Relaxed surfaces of CrVCo2Si2 (P-62m)

Miller indices refer to the conventional cell with roughly a = 6.0 Å, c = 7.1 Å. A slab's termination, or an adsorbate's site, needn't be the most stable one. Unless it was free, the lattice is the bulk crystal's, which may come from another functional.

A (11-22) slab (36 Co, 18 Cr, 36 Si and 18 V atoms, net moment 1.1 μB), relaxed in r2SCAN with the first 36 atoms held:
108
Lattice="9.3302 0 0 0 10.1759 0 0 0 27.1328" pbc="T T F"
Co 2.454 0 11.841
Co 7.129 5.088 11.849
Si 4.786 0 11.853
Si 0.099 5.088 11.879
Cr 9.142 0 12.235
V 4.499 5.088 12.207
Co 6.648 1.248 12.449
Co 1.968 3.84 12.437
Co 1.968 6.336 12.437
Co 6.648 8.928 12.449
V 4.004 2.141 12.82
Cr 8.675 2.917 12.812
Cr 8.675 7.259 12.812
V 4.004 8.035 12.82
Si 1.526 1.706 13.011
Si 6.18 3.382 13.002
Si 6.18 6.793 13.002
Si 1.526 8.47 13.011
Co 5.285 0 14.13
Co 0.611 5.088 14.122
Si 2.942 5.088 14.133
Si 7.586 0 14.16
V 2.655 0 14.488
Cr 7.298 5.088 14.515
Co 0.125 1.248 14.718
Co 4.805 3.84 14.73
Co 4.805 6.336 14.73
Co 0.125 8.928 14.718
Cr 6.832 2.171 15.093
V 2.161 2.947 15.1
V 2.161 7.229 15.1
Cr 6.832 8.005 15.093
Si 4.337 1.706 15.283
Si 9.012 3.382 15.291
Si 9.012 6.793 15.291
Si 4.337 8.47 15.283
Si 8.814 0 7.124
Si 4.262 5.088 7.198
Co 2.004 5.088 7.43
Co 6.631 0 7.487
Cr 3.575 0 7.821
Co 1.168 1.255 7.979
Co 5.972 3.834 8.017
V 8.193 5.088 7.95
Co 5.972 6.342 8.017
Co 1.168 8.921 7.979
Si 0.658 3.398 8.18
Si 0.658 6.778 8.18
Si 5.345 1.717 8.28
V 7.876 2.089 8.343
Cr 3.193 2.957 8.291
Cr 3.193 7.219 8.291
V 7.876 8.087 8.343
Si 5.345 8.459 8.28
Co 8.898 0 9.516
Co 4.211 5.088 9.517
Si 1.919 0 9.675
Si 6.483 5.088 9.78
V 6.303 0 9.912
Cr 1.567 5.088 9.908
Co 3.86 1.251 10.138
Co 8.483 3.845 10.101
Co 8.483 6.331 10.101
Co 3.86 8.925 10.138
Cr 1.148 2.211 10.474
V 5.801 2.88 10.496
V 5.801 7.296 10.496
Cr 1.148 7.965 10.474
Si 3.341 3.396 10.739
Si 3.341 6.78 10.739
Si 8.001 1.692 10.755
Si 8.001 8.484 10.755
Si 1.113 0 16.434
Co 8.129 0 16.416
Co 3.463 5.088 16.393
Si 5.758 5.088 16.472
Cr 5.382 0 16.806
V 0.738 5.088 16.81
Co 2.96 1.247 17.018
Co 7.627 3.845 17.018
Co 7.627 6.331 17.018
Co 2.96 8.929 17.018
V 0.345 2.142 17.407
Cr 5.009 2.924 17.388
Cr 5.009 7.252 17.388
V 0.345 8.034 17.407
Si 7.162 1.681 17.509
Si 2.483 3.421 17.503
Si 2.483 6.755 17.503
Si 7.162 8.495 17.509
Co 1.539 0 18.738
Si 3.834 0 18.804
Co 6.231 5.088 18.765
Si 8.506 5.088 18.781
V 8.313 0 19.031
Cr 3.609 5.088 19.096
Co 5.73 1.236 19.217
Co 1.05 3.857 19.218
Co 1.05 6.319 19.218
Co 5.73 8.94 19.217
Cr 3.107 2.258 19.522
V 7.771 2.81 19.521
V 7.771 7.366 19.521
Cr 3.107 7.918 19.522
Si 0.63 1.719 19.905
Si 5.315 3.358 19.894
Si 5.315 6.818 19.894
Si 0.63 8.457 19.905

A (10-11) slab (36 Co, 18 Cr, 36 Si and 18 V atoms), relaxed in r2SCAN with the first 36 atoms held:
108
Lattice="9.3302 0 0 3.687 11.1515 0 0 0 26.3475" pbc="T T F"
Si 7.056 3.864 11.442
V 9.535 4.339 11.446
Si 8.9 9.439 11.442
V 11.378 9.915 11.446
Co 5.655 0.471 11.792
Co 1.486 1.85 11.766
Si 3.786 1.837 11.793
Cr 4.875 5.051 11.757
Co 7.499 6.046 11.792
Co 3.329 7.425 11.766
Si 5.63 7.413 11.793
Cr 6.719 10.626 11.757
V 8.186 1.703 12.093
Si 2.381 5.397 12.121
V 10.029 7.279 12.093
Si 4.224 10.973 12.121
Co 5.655 2.747 12.813
Co 7.499 8.323 12.813
Si 9.867 2.934 13.516
Cr 3.032 3.437 13.533
Si 11.711 8.51 13.516
Cr 4.875 9.012 13.533
Co 4.298 0.92 13.84
Co 6.141 6.496 13.84
Si 6.629 0.915 13.85
V 7.691 4.142 13.857
Co 10.335 5.109 13.884
Si 8.473 6.491 13.85
V 9.535 9.718 13.857
Co 12.179 10.684 13.884
Cr 1.655 0.759 14.199
Si 5.213 4.461 14.209
Cr 3.499 6.335 14.199
Si 7.056 10.037 14.209
Co 8.492 1.81 14.905
Co 10.335 7.385 14.905
Si 8.819 0.106 7.19
Si 10.662 5.681 7.19
V 1.829 0.815 7.626
Co 9.361 2.3 7.605
Si 7.508 3.719 7.609
V 3.673 6.391 7.626
Co 11.205 7.876 7.605
Si 9.352 9.295 7.609
Cr 6.707 1.391 7.702
Co 5.249 3.795 7.658
Cr 8.55 6.966 7.702
Co 7.093 9.371 7.658
Si 4.199 1.753 7.817
Si 6.043 7.329 7.817
V 2.536 3.677 7.967
V 4.38 9.253 7.967
Co 9.311 4.597 8.606
Co 11.154 10.173 8.606
Cr 6.718 5.339 9.318
Cr 8.562 10.914 9.318
Si 4.237 4.779 9.387
Si 6.08 10.355 9.387
V 0.183 0.405 9.704
Co 2.865 1.406 9.702
Si 0.988 2.779 9.673
Co 7.987 2.773 9.687
V 2.027 5.981 9.704
Co 4.708 6.982 9.702
Co 9.831 8.349 9.687
Si 2.832 8.355 9.673
Cr 5.344 2.619 10.016
Cr 7.188 8.195 10.016
Si 7.053 0.728 10.065
Si 8.897 6.304 10.065
Co 2.84 3.673 10.745
Co 4.684 9.249 10.745
Si 3.381 2.013 15.548
Si 5.224 7.589 15.548
V 5.867 2.441 15.621
V 7.71 8.017 15.621
Cr 1.2 3.192 15.913
Si 1.964 5.558 15.927
Cr 3.044 8.767 15.913
Si 3.807 11.134 15.927
Co 7.133 0.001 15.996
Co 3.832 4.202 15.979
Co 8.976 5.577 15.996
Co 5.675 9.778 15.979
Si 7.998 3.564 16.224
Si 9.842 9.14 16.224
V 6.293 5.426 16.369
V 8.137 11.002 16.369
Co 1.969 0.916 17.014
Co 3.813 6.492 17.014
Cr 8.642 1.654 17.597
Cr 10.485 7.229 17.597
Si 6.199 1.164 17.797
Si 8.043 6.74 17.797
V 3.924 2.276 17.876
Co 6.448 3.374 17.912
V 5.767 7.851 17.876
Co 8.292 8.95 17.912
Co 2.256 4.616 17.976
Co 4.1 10.191 17.976
Si 4.534 4.643 18.15
Si 6.377 10.219 18.15
Si 1.425 2.578 18.439
Cr 8.916 4.363 18.37
Si 3.269 8.153 18.439
Cr 10.759 9.939 18.37
Co 6.481 5.559 18.877
Co 8.325 11.134 18.877

A (0001) slab (24 Co, 12 Cr, 24 Si and 12 V atoms), relaxed in r2SCAN with the first 36 atoms held:
72
Lattice="5.8652 0 0 0 10.1759 0 0 0 27.2677" pbc="T T F"
V 3.376 0 10.908
Si 5.853 0 10.908
V 1.231 2.141 10.908
V 4.163 2.947 10.908
V 0.444 5.088 10.908
Si 2.92 5.088 10.908
V 4.163 7.229 10.908
V 1.231 8.035 10.908
Co 1.444 0 12.728
Co 5.146 1.248 12.732
Si 2.937 1.706 12.715
Si 0.005 3.382 12.715
Co 2.213 3.84 12.732
Co 4.377 5.088 12.728
Co 2.213 6.336 12.732
Si 0.005 6.793 12.715
Si 2.937 8.47 12.715
Co 5.146 8.928 12.732
Si 0.022 0 14.536
Cr 3.411 0 14.536
Cr 1.221 2.171 14.536
Cr 4.154 2.917 14.536
Cr 0.479 5.088 14.536
Si 2.954 5.088 14.536
Cr 4.154 7.259 14.536
Cr 1.221 8.005 14.536
Co 1.444 0 16.344
Co 5.146 1.248 16.341
Co 2.213 3.84 16.341
Co 4.377 5.088 16.344
Co 2.213 6.336 16.341
Co 5.146 8.928 16.341
Si 2.937 1.706 16.357
Si 0.005 3.382 16.357
Si 0.005 6.793 16.357
Si 2.937 8.47 16.357
Si 0.028 0 7.239
Si 2.961 5.088 7.239
Cr 1.242 2.207 7.305
Cr 4.175 2.881 7.305
Cr 4.175 7.295 7.305
Cr 1.242 7.969 7.305
Cr 3.375 0 7.351
Cr 0.443 5.088 7.351
Co 1.441 0 9.117
Co 5.15 1.241 9.093
Si 2.935 1.708 9.123
Si 0.002 3.38 9.123
Co 2.217 3.847 9.093
Co 4.374 5.088 9.117
Co 2.217 6.329 9.093
Si 0.002 6.796 9.123
Si 2.935 8.468 9.123
Co 5.15 8.935 9.093
Si 5.859 0 18.108
Si 2.927 5.088 18.108
V 1.254 2.174 18.191
V 4.187 2.914 18.191
V 4.187 7.262 18.191
V 1.254 8.002 18.191
V 3.283 0 18.254
V 0.35 5.088 18.254
Co 1.531 0 19.859
Co 5.081 1.197 19.874
Co 2.148 3.891 19.874
Co 4.464 5.088 19.859
Co 2.148 6.285 19.874
Co 5.081 8.979 19.874
Si 2.932 1.792 20.055
Si 0 3.296 20.055
Si 0 6.88 20.055
Si 2.932 8.384 20.055

A (10-12) slab (24 Co, 12 Cr, 24 Si and 12 V atoms, net moment 0.1 μB), relaxed in r2SCAN:
72
Lattice="5.8652 0 0 0 12.4981 0 0 0 26.3862" pbc="T T F"
Co 1.584 1.482 7.521
V 1.233 3.995 7.723
Cr 4.143 10.202 7.671
Co 5.041 0.192 8.124
Co 2.126 6.414 8.075
Si 2.813 12.182 8.143
Si 5.761 6.026 8.26
V 3.256 2.092 8.824
Si 5.735 2.211 8.798
Si 2.966 8.383 8.81
Cr 0.492 8.359 8.938
Si 0.112 10.843 9.1
Si 3.032 4.598 9.201
Co 5.175 4.265 9.533
Co 2.247 10.451 9.484
V 1.228 0.417 9.983
Cr 4.162 6.655 10.088
Co 4.428 9.423 10.242
Co 1.458 3.215 10.267
V 4.185 12.219 10.342
Cr 1.257 5.957 10.452
Co 5.156 2.178 10.999
Co 2.245 8.418 11.012
Si 2.952 1.761 11.239
Si 0.046 8.008 11.306
V 0.465 10.456 11.62
Si 0.014 4.232 11.743
Cr 3.412 4.214 11.708
Si 2.941 10.512 11.66
Si 5.858 0.397 12.177
Si 2.937 6.649 12.262
Co 2.206 0.042 12.452
Co 5.153 6.277 12.509
V 4.158 8.732 12.894
Cr 1.222 2.445 12.967
Co 1.454 5.261 13.223
Co 4.386 11.52 13.161
Cr 4.155 1.837 13.419
V 1.226 8.049 13.491
Co 5.138 4.241 13.934
Co 2.22 10.505 13.876
Si 0.005 10.132 14.124
Si 2.926 3.886 14.209
Si 2.948 0.051 14.644
Cr 0.479 0.069 14.678
Si 0.009 6.269 14.724
V 3.397 6.325 14.765
Si 0.019 2.522 15.148
Si 2.978 8.774 15.078
Co 2.222 2.105 15.386
Co 5.177 8.363 15.372
Cr 4.192 10.824 15.932
V 1.254 4.562 16.043
Co 4.391 1.072 16.122
Co 1.496 7.358 16.142
Cr 1.23 10.128 16.297
V 4.16 3.867 16.403
Co 2.243 0.018 16.855
Co 5.18 6.331 16.9
Si 0.099 12.182 17.189
Si 3.045 5.939 17.286
Cr 3.423 8.422 17.447
Si 2.799 2.073 17.587
V 0.32 2.188 17.564
Si 0.033 8.4 17.572
Si 2.827 10.753 18.126
Si 5.746 4.6 18.238
Co 2.107 4.092 18.26
Co 5.055 10.365 18.313
V 4.165 0.287 18.667
Cr 1.209 6.579 18.715
Co 4.509 2.807 18.872
